Relaxed structures: Mg on ZnTe(110)

The contact is strained to fit the semiconductor's face, in one or more orientations, and the learned potential PET-MAD chose the terminations. DFT then relaxed each cell, with the semiconductor's middle held.

A periodic cell with two interfaces (Mg70Te54Zn49), relaxed in r2SCAN:
173
Lattice="0 6.1147 0 -17.2949 0 0 7.286 1.6173 43.3214" pbc="T T T"
Te -15.133 1.529 1.081
Te -10.809 1.529 1.081
Te -6.486 1.529 1.081
Te -2.162 1.529 1.081
Zn -12.971 6.115 1.081
Zn -8.647 6.115 1.081
Zn -4.324 6.115 1.081
Zn 0 6.115 1.081
Zn -15.133 3.057 3.243
Zn -10.809 3.057 3.243
Zn -6.486 3.057 3.243
Zn -2.162 3.057 3.243
Te -12.971 4.586 3.243
Te -8.647 4.586 3.243
Te -4.324 4.586 3.243
Te 0 4.586 3.243
Te -15.133 1.529 5.405
Te -10.809 1.529 5.405
Te -6.486 1.529 5.405
Te -2.162 1.529 5.405
Zn -12.971 6.115 5.405
Zn -8.647 6.115 5.405
Zn -4.324 6.115 5.405
Zn 0 6.115 5.405
Zn -15.149 3.096 7.518
Zn -10.799 3.081 7.521
Te -12.97 4.572 7.549
Zn -6.469 3.05 7.582
Zn -2.171 3.05 7.603
Te -8.629 4.58 7.573
Te -4.319 4.599 7.577
Te -0.022 4.598 7.564
Te -15.13 1.519 9.611
Te -10.817 1.455 9.589
Zn -13.007 6.089 9.705
Zn -8.6 6.131 9.72
Zn -4.279 6.166 9.713
Zn -0.044 6.188 9.68
Te -6.468 1.547 9.765
Te -2.161 1.625 9.856
Mg -10.888 3.075 11.76
Te 0.001 4.722 11.916
Mg -15.064 2.842 12.028
Te -4.228 4.736 11.969
Te -13.03 4.841 12.044
Te -8.708 4.767 12.023
Mg -6.501 2.894 12.251
Zn -2.06 2.72 12.379
Mg 0.46 0.851 13.903
Mg -13.892 0.561 14.241
Te -11.289 1.936 14.277
Mg -1.9 5.002 14.285
Mg -10.741 5.15 14.326
Mg -4.54 6.525 14.325
Mg -4.467 3.373 14.572
Mg 0.958 3.752 14.569
Mg -7.483 5.077 14.631
Zn -1.966 1.894 14.698
Zn -6.782 1.927 14.763
Mg -9.075 1.883 16.389
Mg -12.245 3.527 16.657
Mg 2.258 5.153 16.791
Mg -0.727 6.5 16.761
Mg 2.143 2.065 16.881
Mg -0.845 3.412 16.905
Mg -12.164 6.503 16.864
Mg -3.565 1.891 17.002
Mg -9.338 4.945 17.036
Mg -3.588 4.975 16.983
Mg -6.339 6.525 17.023
Mg -6.385 3.458 17.051
Mg -11.039 2.016 19.203
Mg 0.35 1.94 19.422
Mg -13.996 3.546 19.391
Mg 0.363 4.996 19.369
Mg 3.237 6.616 19.387
Mg -8.243 3.496 19.504
Mg -11.16 5.038 19.481
Mg -2.516 6.516 19.502
Mg -8.255 6.579 19.456
Mg -5.383 1.96 19.588
Mg -2.561 3.471 19.561
Mg -5.394 5.02 19.57
Mg -12.161 6.627 21.822
Mg -9.361 2.004 21.943
Mg 2.242 5.067 21.866
Mg 2.187 2.014 21.983
Mg -12.268 3.537 22.042
Mg -0.695 3.541 22.026
Mg -9.328 5.044 22.007
Mg -0.715 6.596 22.037
Mg -6.492 3.534 22.11
Mg -6.481 6.566 22.098
Mg -3.581 1.983 22.196
Mg -3.593 5.039 22.182
Mg 0.579 5.122 24.37
Mg 3.404 6.552 24.374
Mg -11.173 1.958 24.494
Mg 0.322 2.09 24.524
Mg -11.168 5.079 24.515
Mg -8.423 6.604 24.463
Mg -5.623 2.048 24.598
Mg 3.216 3.497 24.756
Mg -8.343 3.57 24.752
Mg -2.51 3.576 24.75
Mg -5.455 5.136 24.816
Mg -2.518 6.612 24.865
Zn -0.811 4.997 26.59
Zn 1.292 3.56 26.72
Mg 1.551 6.819 26.819
Zn -6.536 3.552 26.851
Te -11.312 3.459 27.01
Mg -4.221 2.042 27.179
Mg -1.149 2.302 27.249
Mg -11.804 6.508 27.175
Mg -7.309 6.905 27.279
Mg -3.419 4.977 27.598
Mg 3.494 3.35 28.366
Mg -8.786 3.732 28.469
Te 3.235 6.388 29.029
Te -9.615 6.486 28.967
Mg 0.716 4.667 29.086
Te -5.391 6.477 29.287
Te -1.378 6.477 29.277
Mg -5.679 3.631 29.418
Te -12.042 3.319 31.16
Zn -10.008 1.614 31.292
Te -7.798 3.198 31.382
Te -3.541 3.322 31.436
Zn -1.447 1.725 31.523
Mg 3.086 1.663 31.494
Te 0.766 3.209 31.47
Zn -5.577 1.659 31.658
Zn 5.172 4.605 33.472
Te -10.02 6.243 33.511
Zn -7.878 4.717 33.56
Zn -3.52 4.714 33.638
Zn 0.775 4.707 33.631
Te -1.369 6.25 33.633
Te 2.998 6.123 33.674
Te -5.698 6.201 33.695
Zn -10.013 1.6 35.726
Te -7.871 3.17 35.736
Te 5.149 3.157 35.722
Zn -1.356 1.638 35.783
Zn 2.995 1.627 35.763
Zn -5.702 1.669 35.799
Te 0.811 3.142 35.771
Te -3.52 3.156 35.777
Zn -7.847 4.675 37.917
Zn -3.523 4.675 37.917
Zn 0.8 4.675 37.917
Zn 5.124 4.675 37.917
Te -10.009 6.203 37.917
Te -5.685 6.203 37.917
Te -1.361 6.203 37.917
Te 2.962 6.203 37.917
Zn -10.009 1.617 40.079
Zn -5.685 1.617 40.079
Zn -1.361 1.617 40.079
Zn 2.962 1.617 40.079
Te -7.847 3.146 40.079
Te -3.523 3.146 40.079
Te 0.8 3.146 40.079
Te 5.124 3.146 40.079
Zn -7.847 4.675 42.24
Zn -3.523 4.675 42.24
Zn 0.8 4.675 42.24
Zn 5.124 4.675 42.24
Te -10.009 6.203 42.24
Te -5.685 6.203 42.24
Te -1.361 6.203 42.24
Te 2.962 6.203 42.24

A periodic cell with two interfaces (Mg66Te51Zn42), relaxed in r2SCAN:
159
Lattice="4.3237 6.1147 0 -12.9711 6.1147 0 3.0439 -5.3868 40.453" pbc="T T T"
Zn 0 0 1.081
Te -2.162 1.529 1.081
Zn -8.647 6.115 1.081
Zn -4.324 6.115 1.081
Zn 0 6.115 1.081
Te -10.809 7.643 1.081
Te -6.486 7.643 1.081
Te -2.162 7.643 1.081
Zn -6.486 3.057 3.243
Zn -2.162 3.057 3.243
Zn 2.162 3.057 3.243
Te -8.647 4.586 3.243
Te -4.324 4.586 3.243
Te 0 4.586 3.243
Zn -6.486 9.172 3.243
Te -8.647 10.701 3.243
Zn 0 0 5.405
Te -2.162 1.529 5.405
Zn -8.647 6.115 5.405
Zn -4.324 6.115 5.405
Zn 0 6.115 5.405
Te -10.809 7.643 5.405
Te -6.486 7.643 5.405
Te -2.162 7.643 5.405
Zn -6.482 3.087 7.548
Te 4.296 4.531 7.528
Te -8.649 4.589 7.542
Te -4.293 4.563 7.544
Zn -6.481 9.21 7.506
Zn 2.094 3.039 7.619
Zn -2.133 3.051 7.57
Te -0.019 4.632 7.605
Zn 0.029 -0.044 9.635
Zn -8.642 6.208 9.596
Te -6.367 7.603 9.554
Te -2.116 1.508 9.711
Zn -4.192 6.051 9.715
Zn -0.013 6.187 9.79
Te -2.176 7.764 9.758
Te 2.13 1.545 9.86
Te 4.222 4.504 11.864
Te -4.078 4.687 11.977
Te 0.047 4.771 11.99
Mg -7.572 8.135 11.963
Mg -7.596 2.704 12.113
Te -8.576 5.446 12.226
Mg -1.912 2.71 12.26
Mg 1.695 0.512 12.726
Mg 2.119 5.757 13.525
Te -5.482 8.153 13.739
Mg -2.013 5.54 13.757
Mg -6.113 5.243 13.887
Te -5.851 2.239 14.32
Zn -0.504 1.619 14.372
Zn 0.269 -1.009 14.598
Mg 0.69 3.826 15.806
Mg 1.626 0.853 15.942
Mg -10.626 3.911 15.861
Mg -4.31 0.697 16.195
Mg -2.191 3.004 16.185
Mg 3.776 3.003 16.239
Mg -8.43 6.013 16.339
Mg -5.635 6.945 16.309
Mg -1.464 -0.087 16.447
Mg -7.588 3.008 16.427
Mg -2.895 5.87 16.654
Mg 0.692 -1.097 18.433
Mg -0.061 1.958 18.391
Mg -0.761 4.917 18.549
Mg -6.441 5.004 18.532
Mg -7.259 8.097 18.469
Mg -5.765 1.879 18.67
Mg 2.866 1.032 18.803
Mg -9.346 4.113 18.767
Mg 2.14 4.074 18.778
Mg -2.905 1.035 18.942
Mg -3.616 4.003 18.974
Mg -4.304 7.173 18.976
Mg 4.155 3.112 20.885
Mg -0.864 0.005 20.958
Mg -1.577 3.023 21.037
Mg -7.332 3.123 20.997
Mg -8.054 6.187 20.976
Mg -2.268 6.111 21.101
Mg 2.054 -0.852 21.305
Mg 1.321 2.177 21.323
Mg -5.888 8.347 21.302
Mg 0.601 5.232 21.425
Mg -5.16 5.277 21.444
Mg -4.467 2.176 21.517
Mg 3.352 1.212 23.439
Mg -3.105 4.241 23.498
Mg 2.665 4.203 23.503
Mg -8.898 4.334 23.473
Mg -3.865 7.439 23.484
Mg 1.173 -2.779 23.649
Mg -2.426 1.15 23.555
Mg 0.464 0.269 23.766
Mg -0.234 3.351 23.806
Mg -6.057 3.467 23.861
Mg -6.676 6.507 23.898
Mg -5.397 0.276 24.223
Mg 1.612 2.328 25.828
Mg -4.072 2.448 25.777
Mg -4.323 5.6 25.889
Mg -3.079 -0.663 26.014
Mg -9.885 2.476 25.993
Te 2.931 -0.533 26.162
Mg -0.115 -1.625 26.275
Mg -7.178 4.606 26.434
Mg -1.523 4.011 26.477
Mg -5.628 0.588 28.018
Mg -1.286 0.495 28.292
Te -7.785 2.473 28.325
Te 5.241 2.571 28.341
Mg -5.656 6.678 28.421
Te -3.365 2.397 28.502
Te 0.797 2.391 28.53
Mg 3.098 0.832 28.614
Te -1.284 5.418 30.649
Zn 0.885 -2.311 30.713
Zn -7.767 3.738 30.698
Te -1.278 -0.812 30.779
Te 3.07 -0.824 30.805
Zn -3.395 3.856 30.763
Zn 0.844 3.872 30.776
Te -5.616 5.287 30.802
Zn -5.595 0.729 32.874
Zn -1.279 0.737 32.903
Zn 3.044 0.751 32.917
Te -7.763 2.243 32.881
Te -3.433 2.267 32.88
Te 0.872 2.267 32.882
Te 5.208 2.263 32.873
Zn -5.609 6.858 32.919
Zn 0.882 -2.33 35.048
Te -1.28 -0.801 35.048
Te 3.044 -0.801 35.048
Zn -7.765 3.785 35.048
Zn -3.442 3.785 35.048
Zn 0.882 3.785 35.048
Te -5.604 5.314 35.048
Te -1.28 5.314 35.048
Te 0.882 -3.858 37.21
Zn -5.604 0.728 37.21
Zn -1.28 0.728 37.21
Zn 3.044 0.728 37.21
Te -7.765 2.256 37.21
Te -3.442 2.257 37.21
Te 0.882 2.257 37.21
Zn -5.604 6.843 37.21
Zn 0.882 -2.33 39.372
Te -5.604 -0.801 39.372
Te -1.28 -0.801 39.372
Te 3.044 -0.801 39.372
Zn -7.765 3.785 39.372
Zn -3.442 3.785 39.372
Zn 0.882 3.785 39.372
Te -5.604 5.314 39.372
